Relaxed point defects in ZnSiAl4As6 (I-42d)

Each is one defect in a periodic cell, named by the atoms that it adds and removes. Nearby atoms may have rearranged, and its site needn't be the most stable one. Unless it was free, the lattice is the bulk crystal's, which may come from another functional.

One interstitial Si atom (Al32As48Si9Zn8, charge +2), loosely relaxed in r2SCAN:
97
Lattice="0 11.3069 0 11.3069 5.6534 0 2.8267 -2.8267 -16.818" pbc="T T T"
Zn 2.829 -2.805 -16.814
Si 5.717 -0.057 -16.813
Zn 8.452 2.869 -16.8
Zn 8.47 8.452 -16.816
Si 12.942 9.661 -15.697
As 4.291 -1.385 -15.461
As 7.017 1.401 -15.463
As 9.939 4.283 -15.458
As 6.994 7.035 -15.454
As 9.883 9.95 -15.463
As 12.649 12.746 -15.459
As 4.285 4.269 -15.446
As 12.655 7.038 -15.44
Al 8.46 5.654 -14.066
Al 2.881 -0.002 -14.024
Al 5.658 2.775 -13.957
Al 11.282 2.86 -13.972
Al 2.785 5.711 -13.975
Al 5.652 8.49 -13.993
Al 8.452 11.341 -14.019
Al 11.238 8.525 -13.912
As 4.187 1.419 -12.568
As 7.094 4.249 -12.619
As 12.766 4.263 -12.614
As 4.205 7.092 -12.587
As 9.813 7.052 -12.591
As 7.106 9.893 -12.602
As 9.841 12.738 -12.594
As 12.747 9.912 -12.525
Al 5.652 5.658 -11.194
Al 11.304 5.659 -11.199
Al 5.659 11.302 -11.185
Al 11.271 11.338 -11.156
Al 2.826 2.826 -11.098
Al 8.466 2.842 -11.147
Al 2.821 8.504 -11.14
Al 8.461 8.484 -11.132
As 7.028 1.441 -9.76
As 9.931 4.228 -9.764
As 12.677 12.76 -9.756
As 4.288 4.228 -9.746
As 7.018 7.089 -9.748
As 12.669 7.081 -9.743
As 4.278 9.88 -9.749
As 9.919 9.865 -9.745
Zn 2.828 -0.001 -8.386
Si 5.659 2.826 -8.399
Zn 2.824 5.665 -8.404
Zn 8.483 5.656 -8.402
Si 5.646 8.484 -8.398
Si 11.298 8.478 -8.394
Zn 8.474 11.312 -8.397
Si 11.299 14.14 -8.406
As 1.387 4.203 -7.06
As 7.059 4.192 -7.055
As 1.383 9.847 -7.053
As 7.041 9.858 -7.054
As 9.916 12.765 -7.052
As 4.27 1.457 -7.046
As 4.259 7.111 -7.05
As 9.909 7.106 -7.04
Al 11.301 5.634 -5.665
Al 5.667 5.654 -5.686
Al 5.658 11.307 -5.657
Al 11.306 11.31 -5.671
Al 2.821 2.828 -5.624
Al 2.825 8.484 -5.612
Al 8.471 8.487 -5.613
Al 8.484 14.128 -5.606
As 1.426 1.342 -4.237
As 4.255 4.28 -4.248
As 9.887 4.272 -4.19
As 1.414 7.016 -4.208
As 7.063 7.028 -4.223
As 4.238 9.938 -4.215
As 9.901 9.938 -4.211
As 7.083 12.673 -4.195
Al 11.291 8.422 -2.879
Al 5.64 2.824 -2.842
Al 2.879 5.669 -2.813
Al 8.471 5.671 -2.78
Al 5.643 8.476 -2.839
Al 2.837 11.306 -2.772
Al 8.454 11.252 -2.767
Al 11.354 14.159 -2.829
As 1.579 4.049 -1.504
As 7.012 4.269 -1.403
As 4.209 7.119 -1.367
As 9.878 7.103 -1.37
As 7.065 9.839 -1.359
As 1.421 9.881 -1.36
As 4.257 12.729 -1.373
As 9.819 12.808 -1.356
Zn 0.289 5.365 -0.111
Si 2.825 8.512 -0.053
Si 8.456 8.461 -0.053
Si 8.359 14.254 -0.014

One interstitial Si atom (Al32As48Si9Zn8, charge +3, atomic moments summing to 0.5 μB), relaxed in r2SCAN:
97
Lattice="0 11.3069 0 11.3069 5.6534 0 2.8267 -2.8267 -16.818" pbc="T T T"
As 7.003 1.427 -15.493
As 4.305 4.224 -15.493
As 9.909 4.281 -15.499
As 12.705 7.021 -15.498
As 9.951 9.929 -15.491
As 12.662 12.681 -15.491
As 4.305 -1.371 -15.434
As 7.002 7.022 -15.434
Al 2.833 0.008 -14.06
Al 2.97 5.64 -14.074
Al 8.473 5.641 -14.06
Al 8.338 11.319 -14.073
Al 5.654 2.826 -13.996
Al 11.306 2.983 -14.014
Al 11.308 8.322 -14.015
Al 5.654 8.48 -13.998
Si 11.31 11.304 -14
As 4.197 1.419 -12.615
As 7.111 4.231 -12.613
As 12.792 4.261 -12.587
As 9.823 7.041 -12.589
As 4.208 7.077 -12.585
As 7.102 9.88 -12.585
As 12.762 9.88 -12.615
As 9.856 12.732 -12.615
Al 5.642 0.001 -11.196
Al 5.667 5.65 -11.194
Al 11.306 5.651 -11.197
Al 2.836 8.485 -11.132
Al 8.473 8.472 -11.133
Al 2.907 2.75 -11.048
Al 8.401 2.902 -11.046
Al 11.308 11.306 -11.047
As 7.028 7.083 -9.752
As 4.285 9.873 -9.755
As 7.01 1.419 -9.738
As 4.293 4.237 -9.738
As 9.959 4.214 -9.744
As 12.66 7.085 -9.748
As 9.912 9.845 -9.723
As 12.702 12.765 -9.722
Zn 2.834 -0.007 -8.395
Si 5.651 2.827 -8.375
Zn 2.83 5.647 -8.365
Zn 8.479 5.648 -8.393
Si 5.655 8.478 -8.398
Si 11.309 8.475 -8.37
Zn 8.475 11.31 -8.371
Si 11.309 14.133 -8.363
As 4.255 1.453 -7.048
As 1.393 4.193 -7.039
As 7.05 4.2 -7.047
As 4.267 7.112 -7.048
As 9.914 7.1 -7.046
As 7.041 9.846 -7.049
As 1.4 9.856 -7.042
As 9.914 12.759 -7.038
Al 5.655 5.656 -5.658
Al 11.315 5.655 -5.656
Al 5.645 11.301 -5.663
Al 11.309 11.303 -5.652
Al 2.824 2.819 -5.594
Al 8.48 2.829 -5.601
Al 2.838 8.482 -5.599
Al 8.477 8.476 -5.607
As 1.416 1.361 -4.198
As 4.235 4.287 -4.219
As 9.901 4.285 -4.219
As 1.426 7.017 -4.218
As 7.068 7.026 -4.211
As 4.239 9.942 -4.2
As 9.895 9.926 -4.216
As 7.065 12.669 -4.224
Al 5.642 2.817 -2.861
Al 11.322 14.137 -2.857
Al 2.83 5.651 -2.769
Al 8.485 5.654 -2.795
Al 5.653 8.481 -2.83
Al 11.31 8.476 -2.829
Al 2.827 11.304 -2.756
Al 8.476 11.297 -2.799
As 1.436 4.19 -1.377
As 7.055 4.219 -1.414
As 4.22 7.115 -1.378
As 9.856 7.102 -1.372
As 1.436 9.826 -1.357
As 7.104 9.854 -1.369
As 9.906 12.731 -1.416
As 4.216 12.787 -1.362
Si 8.481 14.129 -0.192
Zn 0.13 0.125 -0.109
Zn 5.518 11.179 -0.113
Si 2.816 2.838 -0.011
Zn 0.014 5.638 -0.032
Zn 5.641 5.661 -0.035
Si 2.839 8.466 -0.012
Si 8.481 8.477 -0.021

One interstitial Si atom (Al32As48Si9Zn8, charge +1, atomic moments summing to 0.5 μB), loosely relaxed in r2SCAN:
97
Lattice="0 11.3069 0 11.3069 5.6534 0 2.8267 -2.8267 -16.818" pbc="T T T"
Si 5.708 -0.056 -16.813
Si 11.258 11.367 -16.779
Si 12.976 9.612 -15.681
As 4.277 -1.376 -15.462
As 6.993 1.413 -15.465
As 9.882 4.243 -15.45
As 4.312 4.302 -15.496
As 12.616 7.006 -15.487
As 7.04 7.094 -15.449
As 9.866 9.954 -15.442
As 12.661 12.779 -15.444
Al 8.458 5.668 -14.066
Al 2.84 0.018 -14.047
Al 5.629 2.818 -13.983
Al 11.27 2.866 -13.978
Al 2.787 5.702 -14.013
Al 5.649 8.504 -13.997
Al 8.428 11.347 -14.031
Al 11.247 8.525 -13.941
As 4.175 1.43 -12.589
As 7.089 4.256 -12.621
As 12.758 4.267 -12.611
As 4.203 7.085 -12.6
As 9.825 7.057 -12.592
As 7.094 9.904 -12.591
As 9.831 12.734 -12.595
As 12.74 9.925 -12.532
Al 5.64 0.007 -11.193
Al 8.462 2.847 -11.156
Al 5.648 5.661 -11.2
Al 11.303 5.662 -11.196
Al 2.819 8.5 -11.155
Al 11.268 11.338 -11.161
Al 2.817 2.836 -11.115
Al 8.462 8.484 -11.142
As 7.021 1.443 -9.764
As 9.93 4.226 -9.763
As 7.018 7.089 -9.75
As 4.269 9.881 -9.752
As 12.672 12.764 -9.759
As 4.283 4.23 -9.747
As 12.67 7.089 -9.743
As 9.915 9.866 -9.745
Zn 2.825 0.003 -8.386
Si 5.658 2.83 -8.402
Zn 2.821 5.668 -8.408
Zn 8.481 5.655 -8.402
Si 5.644 8.487 -8.403
Si 11.298 8.482 -8.395
Zn 8.469 11.315 -8.401
Si 11.299 14.141 -8.403
As 1.391 4.204 -7.056
As 7.058 4.19 -7.051
As 4.26 7.111 -7.053
As 1.382 9.849 -7.05
As 7.038 9.86 -7.053
As 9.914 12.763 -7.051
As 4.271 1.461 -7.045
As 9.913 7.104 -7.042
Al 11.298 5.632 -5.657
Al 5.667 5.656 -5.68
Al 11.307 11.31 -5.665
Al 2.824 2.831 -5.615
Al 2.828 8.485 -5.611
Al 8.474 8.484 -5.617
Al 5.658 11.311 -5.65
Al 8.483 14.121 -5.596
As 1.422 1.345 -4.235
As 4.261 4.282 -4.237
As 9.893 4.259 -4.185
As 1.419 7.018 -4.208
As 7.075 7.022 -4.227
As 4.238 9.938 -4.215
As 9.9 9.934 -4.214
As 7.084 12.666 -4.182
Al 11.28 8.418 -2.867
Al 5.658 2.835 -2.818
Al 8.459 5.641 -2.769
Al 2.882 5.675 -2.8
Al 5.655 8.473 -2.843
Al 2.837 11.311 -2.766
Al 11.364 14.152 -2.807
Al 8.466 11.248 -2.75
As 1.57 4.052 -1.504
As 7.045 4.233 -1.359
As 4.23 7.125 -1.374
As 9.863 7.081 -1.38
As 7.07 9.822 -1.359
As 4.26 12.732 -1.372
As 9.84 12.792 -1.352
As 1.445 9.882 -1.349
Zn 0.293 5.357 -0.088
Zn 0.004 0.025 -0.004
Zn 5.615 5.666 -0.001
Si 8.419 8.4 -0.037
Si 2.889 8.545 -0.031
Zn 5.675 11.299 -0.003

As in place of one Zn atom (Al32As49Si8Zn7, charge +3), relaxed in r2SCAN:
96
Lattice="0 11.3069 0 11.3069 5.6534 0 2.8267 -2.8267 -16.818" pbc="T T T"
Zn 8.519 8.482 -16.814
Si 5.688 5.633 -16.743
Si 11.273 5.674 -16.745
As 6.996 1.369 -15.46
As 4.286 4.243 -15.457
As 9.91 4.249 -15.455
As 7.053 7.057 -15.452
As 12.677 7.061 -15.457
As 9.968 9.937 -15.458
As 4.298 -1.367 -15.419
As 12.659 12.674 -15.417
Al 8.481 11.306 -14.074
Al 2.748 0.033 -14.007
Al 5.655 2.816 -13.987
Al 2.904 5.619 -14.009
Al 8.48 5.651 -14.027
Al 11.304 8.487 -13.987
Al 11.27 2.898 -13.946
Al 5.689 8.409 -13.95
As 4.2 1.398 -12.613
As 7.111 4.228 -12.61
As 12.759 4.242 -12.573
As 4.202 7.064 -12.576
As 9.847 7.075 -12.609
As 7.106 9.906 -12.625
As 12.761 9.906 -12.618
As 9.853 12.706 -12.624
Al 2.825 2.828 -11.155
Al 8.485 2.821 -11.151
Al 5.671 5.637 -11.185
Al 11.287 5.669 -11.183
Al 8.472 8.482 -11.152
Al 5.653 11.3 -11.197
Al 11.308 11.311 -11.199
Al 2.827 8.479 -11.119
As 7.033 1.424 -9.767
As 4.284 4.207 -9.765
As 9.932 4.211 -9.76
As 7.031 7.088 -9.759
As 12.671 7.103 -9.766
As 4.286 9.873 -9.753
As 9.929 9.878 -9.77
As 12.678 12.736 -9.755
Zn 2.826 0.012 -8.417
Si 5.66 2.818 -8.415
Zn 2.832 5.644 -8.407
Zn 8.481 5.646 -8.408
Si 5.655 8.475 -8.403
Si 11.301 8.492 -8.411
Zn 8.476 11.294 -8.401
Si 11.304 14.128 -8.407
As 4.265 1.456 -7.061
As 1.388 4.207 -7.057
As 7.044 4.194 -7.059
As 4.267 7.103 -7.05
As 9.913 7.112 -7.065
As 1.396 9.851 -7.07
As 9.914 12.75 -7.057
As 7.038 9.846 -7.044
Al 5.661 5.648 -5.666
Al 11.309 5.655 -5.701
Al 5.644 11.307 -5.666
Al 11.306 11.307 -5.663
Al 2.841 2.845 -5.636
Al 2.822 8.48 -5.624
Al 8.484 8.475 -5.618
Al 8.466 14.112 -5.633
As 1.423 1.366 -4.246
As 4.238 4.294 -4.21
As 9.888 4.284 -4.248
As 1.417 7.034 -4.204
As 7.076 7.029 -4.197
As 4.233 9.919 -4.201
As 9.892 9.923 -4.202
As 7.069 12.661 -4.209
Al 5.653 2.824 -2.853
Al 11.381 8.505 -2.873
Al 11.233 14.104 -2.874
Al 8.442 5.576 -2.807
Al 2.827 5.661 -2.771
Al 5.654 8.477 -2.811
Al 8.482 11.296 -2.769
Al 2.868 11.375 -2.809
As 1.431 4.206 -1.368
As 7.059 4.199 -1.364
As 4.193 7.131 -1.362
As 9.843 7.127 -1.4
As 1.464 9.829 -1.4
As 7.111 9.828 -1.363
As 9.881 12.747 -1.366
As 4.249 12.753 -1.365
Si 2.855 2.846 -0.075
Si 8.458 14.111 -0.074
Zn 0.005 5.648 0
Zn 5.619 5.649 -0.001
As 0.001 11.305 -0.003

Zn in place of one As atom (Al32As47Si8Zn9, charge +1), loosely relaxed in r2SCAN:
96
Lattice="0 11.3069 0 11.3069 5.6534 0 2.8267 -2.8267 -16.818" pbc="T T T"
Si 5.652 5.664 -16.798
Si 11.317 5.669 -16.79
Zn 4.435 -1.318 -15.647
As 7.067 1.41 -15.526
As 4.28 4.259 -15.462
As 9.915 4.296 -15.454
As 12.763 6.991 -15.457
As 6.949 7.127 -15.457
As 9.945 9.871 -15.459
As 12.603 12.646 -15.376
Al 5.666 2.79 -14.056
Al 8.432 5.685 -14.057
Al 8.448 11.278 -14.109
Al 2.742 -0.143 -13.951
Al 11.214 2.812 -13.974
Al 2.801 5.591 -14.037
Al 11.332 8.439 -14.001
Al 5.489 8.382 -13.88
As 4.204 1.345 -12.664
As 7.035 9.879 -12.667
As 7.089 4.219 -12.63
As 9.835 7.061 -12.62
As 12.751 9.846 -12.592
As 9.791 12.669 -12.603
As 12.677 4.163 -12.533
As 4.108 6.971 -12.515
Al 2.823 2.771 -11.169
Al 8.456 2.812 -11.158
Al 5.653 5.597 -11.179
Al 11.257 5.655 -11.177
Al 8.443 8.473 -11.187
Al 5.644 11.291 -11.203
Al 11.285 11.283 -11.21
Al 2.785 8.443 -11.087
As 7.016 1.419 -9.759
As 4.269 4.168 -9.756
As 9.908 4.197 -9.755
As 7.017 7.075 -9.774
As 12.663 7.074 -9.76
As 4.272 9.86 -9.76
As 9.903 9.859 -9.777
As 12.645 12.703 -9.731
Zn 2.829 0.002 -8.406
Si 5.655 2.808 -8.392
Zn 2.826 5.629 -8.39
Zn 8.48 5.656 -8.404
Si 5.655 8.474 -8.409
Si 11.293 8.482 -8.409
Zn 8.479 11.298 -8.399
Si 11.295 14.127 -8.397
As 7.053 4.197 -7.057
As 4.273 7.106 -7.055
As 9.915 7.109 -7.05
As 7.045 9.842 -7.05
As 1.389 9.86 -7.067
As 4.263 1.449 -7.04
As 1.378 4.197 -7.041
As 9.913 12.761 -7.049
Al 5.69 5.674 -5.661
Al 11.325 5.668 -5.663
Al 5.669 11.312 -5.656
Al 2.84 2.844 -5.602
Al 8.504 2.84 -5.61
Al 2.839 8.507 -5.625
Al 8.493 8.489 -5.596
Al 11.313 11.331 -5.644
As 1.431 1.38 -4.21
As 4.262 4.325 -4.233
As 9.913 4.307 -4.207
As 7.103 7.034 -4.177
As 1.421 7.087 -4.217
As 4.258 9.942 -4.209
As 9.902 9.95 -4.2
As 7.114 12.678 -4.234
Al 5.728 2.875 -2.887
Al 2.866 5.738 -2.81
Al 5.685 8.51 -2.805
Al 11.362 8.528 -2.828
Al 2.882 11.358 -2.774
Al 11.316 14.181 -2.795
Al 8.538 5.669 -2.729
Al 8.503 11.327 -2.747
As 1.484 4.296 -1.457
As 4.326 12.814 -1.465
As 7.121 4.22 -1.361
As 4.234 7.162 -1.361
As 9.948 7.162 -1.307
As 1.479 9.928 -1.317
As 7.111 9.872 -1.336
As 9.895 12.78 -1.346
Si 2.904 2.896 -0.175
Zn 0.038 5.644 -0.026
Zn 5.679 5.693 -0.026
Zn 5.632 11.334 -0.023
Si 8.46 14.109 -0.001
Zn 11.132 16.79 -0.004

Zn in place of one As atom (Al32As47Si8Zn9, charge +3), loosely relaxed in r2SCAN:
96
Lattice="0 11.3069 0 11.3069 5.6534 0 2.8267 -2.8267 -16.818" pbc="T T T"
Si 5.646 5.657 -16.8
Si 11.3 5.661 -16.799
Zn 4.392 -1.317 -15.639
As 7.041 1.386 -15.479
As 4.278 4.265 -15.461
As 12.723 7.039 -15.482
As 6.999 7.09 -15.479
As 9.955 9.883 -15.463
As 9.921 4.285 -15.443
As 12.624 12.661 -15.393
Al 8.498 11.277 -14.085
Al 5.655 2.838 -14.03
Al 11.24 2.817 -13.982
Al 2.808 5.608 -14.044
Al 8.461 5.671 -14.038
Al 11.324 8.469 -13.988
Al 2.665 0.022 -13.91
Al 5.67 8.316 -13.843
As 4.222 1.371 -12.643
As 7.099 4.232 -12.618
As 4.124 7.012 -12.552
As 9.847 7.069 -12.615
As 7.065 9.901 -12.644
As 12.759 9.866 -12.591
As 9.815 12.691 -12.603
As 12.7 4.172 -12.549
Al 2.818 2.796 -11.153
Al 8.461 2.812 -11.151
Al 5.657 5.613 -11.181
Al 11.267 5.666 -11.173
Al 8.468 8.469 -11.158
Al 5.643 11.291 -11.181
Al 11.292 11.295 -11.204
Al 2.809 8.465 -11.087
As 7.021 1.42 -9.757
As 4.27 4.185 -9.76
As 9.917 4.195 -9.754
As 7.01 7.085 -9.768
As 12.677 7.066 -9.751
As 9.914 9.869 -9.767
As 4.274 9.865 -9.743
As 12.659 12.712 -9.74
Zn 2.826 -0.009 -8.385
Si 5.653 2.809 -8.401
Zn 2.824 5.632 -8.395
Zn 8.48 5.659 -8.412
Si 5.65 8.474 -8.395
Si 11.298 8.479 -8.411
Zn 8.475 11.296 -8.393
Si 11.301 14.124 -8.395
As 1.38 4.195 -7.052
As 7.044 4.193 -7.062
As 4.263 7.096 -7.052
As 9.91 7.106 -7.061
As 1.381 9.846 -7.051
As 4.261 1.451 -7.047
As 7.043 9.84 -7.048
As 9.905 12.756 -7.048
Al 5.679 5.667 -5.664
Al 11.307 5.659 -5.671
Al 5.656 11.306 -5.663
Al 11.306 11.314 -5.659
Al 2.83 2.834 -5.62
Al 8.488 2.839 -5.608
Al 2.838 8.488 -5.617
Al 8.486 8.481 -5.603
As 1.422 1.372 -4.227
As 4.247 4.296 -4.221
As 9.897 4.299 -4.208
As 7.086 7.023 -4.186
As 1.404 7.059 -4.213
As 4.251 9.931 -4.208
As 9.897 9.941 -4.211
As 7.084 12.666 -4.217
Al 5.716 2.875 -2.873
Al 11.337 8.495 -2.86
Al 2.87 5.727 -2.811
Al 5.675 8.492 -2.814
Al 2.85 11.335 -2.801
Al 8.5 11.314 -2.757
Al 11.302 14.166 -2.811
Al 8.509 5.658 -2.744
As 1.443 4.256 -1.426
As 7.109 9.853 -1.356
As 4.289 12.761 -1.417
As 9.886 12.777 -1.361
As 7.103 4.202 -1.346
As 4.218 7.137 -1.349
As 9.917 7.161 -1.332
As 1.476 9.903 -1.337
Si 2.989 2.985 -0.222
Zn 11.104 16.774 -0.1
Zn 0.023 5.681 -0.022
Zn 5.693 5.702 -0.041
Zn 5.685 11.307 -0.012
Si 8.473 14.108 -0.004

Zn in place of one As atom (Al32As47Si8Zn9, charge -1), relaxed in r2SCAN:
96
Lattice="0 11.3069 0 11.3069 5.6534 0 2.8267 -2.8267 -16.818" pbc="T T T"
Si 5.671 5.7 -16.779
Si 11.298 11.314 -16.811
Zn 13.924 3.15 -16.461
Zn 4.618 -1.414 -15.461
As 7.082 1.416 -15.52
As 9.986 4.244 -15.48
As 4.301 4.252 -15.469
As 12.651 7.051 -15.504
As 9.931 9.907 -15.468
As 7.105 6.994 -15.424
As 12.653 12.665 -15.402
Al 2.662 -0.329 -14.356
Al 5.652 2.748 -14.055
Al 2.851 5.617 -14.052
Al 8.511 5.573 -14.065
Al 8.448 11.28 -14.088
Al 11.265 2.769 -13.967
Al 5.686 8.398 -13.97
Al 11.292 8.453 -14.024
As 4.151 1.199 -12.819
As 7.105 4.169 -12.624
As 12.723 4.176 -12.592
As 4.221 6.981 -12.569
As 9.856 7.021 -12.613
As 7.167 9.834 -12.592
As 12.776 9.837 -12.63
As 9.818 12.655 -12.596
Al 2.856 2.686 -11.275
Al 5.644 11.245 -11.293
Al 8.47 2.78 -11.156
Al 5.665 5.577 -11.204
Al 11.306 5.62 -11.213
Al 2.84 8.429 -11.18
Al 11.322 11.26 -11.225
Al 8.516 8.445 -11.146
As 6.999 1.379 -9.794
As 4.277 4.11 -9.812
As 9.926 4.188 -9.771
As 7.033 7.051 -9.774
As 12.69 7.059 -9.78
As 4.284 9.845 -9.79
As 9.966 9.837 -9.751
As 12.684 12.709 -9.777
Zn 2.843 -0.02 -8.43
Si 5.659 2.778 -8.418
Zn 2.845 5.6 -8.448
Zn 8.494 5.638 -8.406
Si 5.661 8.46 -8.433
Si 11.348 8.474 -8.398
Zn 8.478 11.277 -8.428
Si 11.314 14.114 -8.428
As 7.05 4.178 -7.068
As 4.259 7.095 -7.083
As 9.937 7.103 -7.056
As 1.391 9.85 -7.079
As 7.038 9.834 -7.058
As 9.919 12.751 -7.075
As 4.263 1.436 -7.044
As 1.415 4.205 -7.027
Al 5.668 5.659 -5.686
Al 11.331 5.66 -5.656
Al 5.658 11.301 -5.65
Al 2.851 2.829 -5.585
Al 2.829 8.494 -5.628
Al 8.499 8.487 -5.61
Al 11.323 11.348 -5.639
Al 8.516 14.141 -5.616
As 1.428 1.375 -4.198
As 4.258 4.32 -4.222
As 9.91 4.31 -4.201
As 7.071 7.034 -4.224
As 1.405 7.117 -4.18
As 4.214 9.954 -4.207
As 9.903 9.959 -4.217
As 7.104 12.685 -4.243
Al 5.707 2.855 -2.86
Al 2.837 5.72 -2.789
Al 8.494 5.683 -2.758
Al 5.649 8.506 -2.833
Al 11.341 8.527 -2.817
Al 8.502 11.339 -2.758
Al 2.838 11.341 -2.704
Al 11.336 14.26 -2.706
As 7.11 4.222 -1.374
As 1.477 4.265 -1.427
As 4.215 7.161 -1.37
As 9.862 7.177 -1.376
As 7.061 9.898 -1.393
As 4.295 12.816 -1.429
As 9.89 12.798 -1.348
As 1.405 10.048 -1.152
Si 2.868 2.863 -0.08
Zn 0.024 5.644 -0.022
Zn 5.675 5.699 -0.02
Si 8.444 8.532 -0.043
Zn 5.621 11.327 -0.006

Zn in place of one As atom (Al32As47Si8Zn9, charge -3), relaxed in r2SCAN:
96
Lattice="0 11.3069 0 11.3069 5.6534 0 2.8267 -2.8267 -16.818" pbc="T T T"
Si 5.585 -0.06 -16.757
Zn 8.503 2.836 -16.794
Si 5.663 5.642 -16.814
Si 11.273 11.288 -16.783
Zn 2.897 8.524 -16.695
Zn 4.31 -1.395 -15.468
As 7.028 1.423 -15.494
As 4.28 4.251 -15.462
As 9.983 4.26 -15.467
As 9.855 9.897 -15.459
As 12.676 12.687 -15.49
As 7.028 6.995 -15.438
As 12.655 7.073 -15.438
Al 2.882 -0.086 -14.169
Al 8.488 5.617 -14.082
Al 2.826 5.663 -14.074
Al 5.558 8.512 -14.091
Al 8.415 11.316 -14.074
Al 5.645 2.794 -14.015
Al 11.345 2.822 -14.008
Al 11.258 8.481 -14.028
As 4.151 1.416 -12.617
As 7.104 4.225 -12.607
As 12.754 4.267 -12.598
As 4.207 7.025 -12.59
As 9.829 7.053 -12.604
As 7.102 9.864 -12.608
As 12.746 9.887 -12.628
As 9.84 12.715 -12.629
Al 5.637 -0.004 -11.271
Al 2.835 2.84 -11.169
Al 8.475 2.814 -11.168
Al 5.645 5.638 -11.209
Al 11.295 5.639 -11.218
Al 2.828 8.477 -11.202
Al 8.477 8.501 -11.167
Al 11.296 11.303 -11.234
As 7.008 1.419 -9.779
As 9.917 4.213 -9.752
As 7.033 7.084 -9.768
As 12.676 7.091 -9.775
As 4.28 9.871 -9.783
As 9.948 9.859 -9.761
As 12.678 12.744 -9.782
As 4.284 4.218 -9.735
Zn 2.83 0.003 -8.429
Si 5.652 2.812 -8.4
Zn 2.821 5.663 -8.407
Zn 8.474 5.651 -8.393
Si 5.657 8.484 -8.427
Si 11.322 8.477 -8.399
Zn 8.48 11.305 -8.428
Si 11.31 14.13 -8.419
As 4.261 7.126 -7.06
As 1.388 9.864 -7.065
As 7.049 9.85 -7.058
As 9.923 12.76 -7.063
As 4.261 1.444 -7.037
As 1.407 4.192 -7.037
As 7.042 4.19 -7.041
As 9.92 7.107 -7.039
Al 5.643 5.659 -5.663
Al 11.312 11.299 -5.658
Al 2.835 2.822 -5.571
Al 11.315 5.657 -5.638
Al 2.829 8.5 -5.609
Al 8.481 8.483 -5.592
Al 5.663 11.302 -5.647
Al 8.507 14.138 -5.599
As 1.417 1.366 -4.184
As 4.255 4.289 -4.209
As 9.904 4.29 -4.19
As 1.424 7.026 -4.244
As 7.061 7.02 -4.216
As 4.236 9.948 -4.201
As 9.9 9.934 -4.203
As 7.103 12.672 -4.227
Al 5.686 2.818 -2.822
Al 2.82 5.665 -2.768
Al 5.654 8.486 -2.805
Al 11.322 8.497 -2.766
Al 11.334 14.126 -2.792
Al 8.491 5.68 -2.731
Al 2.84 11.319 -2.703
Al 8.49 11.305 -2.738
As 1.465 4.231 -1.384
As 7.098 4.202 -1.363
As 4.231 7.101 -1.368
As 7.08 9.86 -1.352
As 4.243 12.811 -1.398
As 9.887 7.105 -1.343
As 1.431 9.839 -1.346
As 9.867 12.769 -1.347
Zn 0 5.627 -0.005
Si 8.507 8.504 -0.001
Zn 5.571 11.296 -0.014

Zn in place of one As atom (Al32As47Si8Zn9, charge +2, atomic moments summing to 0.5 μB), relaxed in r2SCAN:
96
Lattice="0 11.3069 0 11.3069 5.6534 0 2.8267 -2.8267 -16.818" pbc="T T T"
Si 5.65 5.663 -16.8
Si 11.305 5.662 -16.798
Zn 4.417 -1.305 -15.621
As 7.054 1.401 -15.501
As 4.28 4.263 -15.465
As 12.736 7.014 -15.471
As 6.982 7.107 -15.472
As 9.953 9.879 -15.46
As 9.916 4.289 -15.448
As 12.615 12.655 -15.386
Al 8.475 11.279 -14.096
Al 5.659 2.817 -14.04
Al 11.228 2.815 -13.978
Al 2.807 5.6 -14.042
Al 8.447 5.677 -14.045
Al 11.328 8.455 -13.992
Al 2.704 -0.052 -13.932
Al 5.597 8.344 -13.86
As 7.056 9.892 -12.654
As 4.215 1.361 -12.649
As 7.095 4.225 -12.622
As 9.84 7.066 -12.617
As 12.755 9.86 -12.592
As 9.805 12.681 -12.602
As 12.69 4.169 -12.542
As 4.118 6.994 -12.536
Al 2.819 2.788 -11.16
Al 8.46 2.812 -11.153
Al 5.655 5.606 -11.18
Al 11.262 5.662 -11.175
Al 8.456 8.47 -11.168
Al 5.644 11.29 -11.19
Al 11.289 11.291 -11.204
Al 2.797 8.455 -11.088
As 7.017 1.421 -9.758
As 4.271 4.178 -9.757
As 9.914 4.197 -9.755
As 7.013 7.079 -9.769
As 12.672 7.07 -9.757
As 4.272 9.863 -9.75
As 9.909 9.864 -9.77
As 12.652 12.709 -9.734
Zn 2.827 -0.004 -8.394
Si 5.656 2.81 -8.394
Zn 2.825 5.63 -8.393
Zn 8.481 5.659 -8.407
Si 5.653 8.476 -8.402
Si 11.297 8.479 -8.411
Zn 8.477 11.299 -8.396
Si 11.295 14.124 -8.395
As 7.05 4.198 -7.058
As 4.268 7.101 -7.056
As 9.912 7.109 -7.055
As 1.385 9.851 -7.059
As 4.262 1.45 -7.045
As 1.378 4.195 -7.048
As 7.045 9.842 -7.049
As 9.907 12.758 -7.046
Al 5.681 5.669 -5.662
Al 11.316 5.663 -5.669
Al 5.662 11.309 -5.661
Al 11.31 11.322 -5.653
Al 2.834 2.838 -5.612
Al 8.494 2.84 -5.607
Al 2.839 8.496 -5.622
Al 8.488 8.485 -5.599
As 1.425 1.374 -4.218
As 4.254 4.308 -4.227
As 9.906 4.303 -4.209
As 7.093 7.028 -4.183
As 1.413 7.071 -4.215
As 4.255 9.936 -4.21
As 9.897 9.948 -4.207
As 7.097 12.671 -4.223
Al 5.718 2.873 -2.877
Al 2.867 5.729 -2.81
Al 5.677 8.498 -2.81
Al 11.346 8.512 -2.848
Al 2.864 11.342 -2.789
Al 8.501 11.321 -2.751
Al 11.307 14.17 -2.805
Al 8.52 5.662 -2.739
As 7.112 4.209 -1.353
As 1.46 4.274 -1.442
As 4.224 7.148 -1.354
As 7.109 9.861 -1.35
As 4.304 12.782 -1.439
As 9.894 12.775 -1.351
As 9.929 7.163 -1.327
As 1.474 9.912 -1.33
Si 2.946 2.941 -0.195
Zn 11.108 16.778 -0.07
Zn 0.03 5.657 -0.021
Zn 5.685 5.696 -0.037
Zn 5.666 11.322 -0.019
Si 8.469 14.108 -0.004
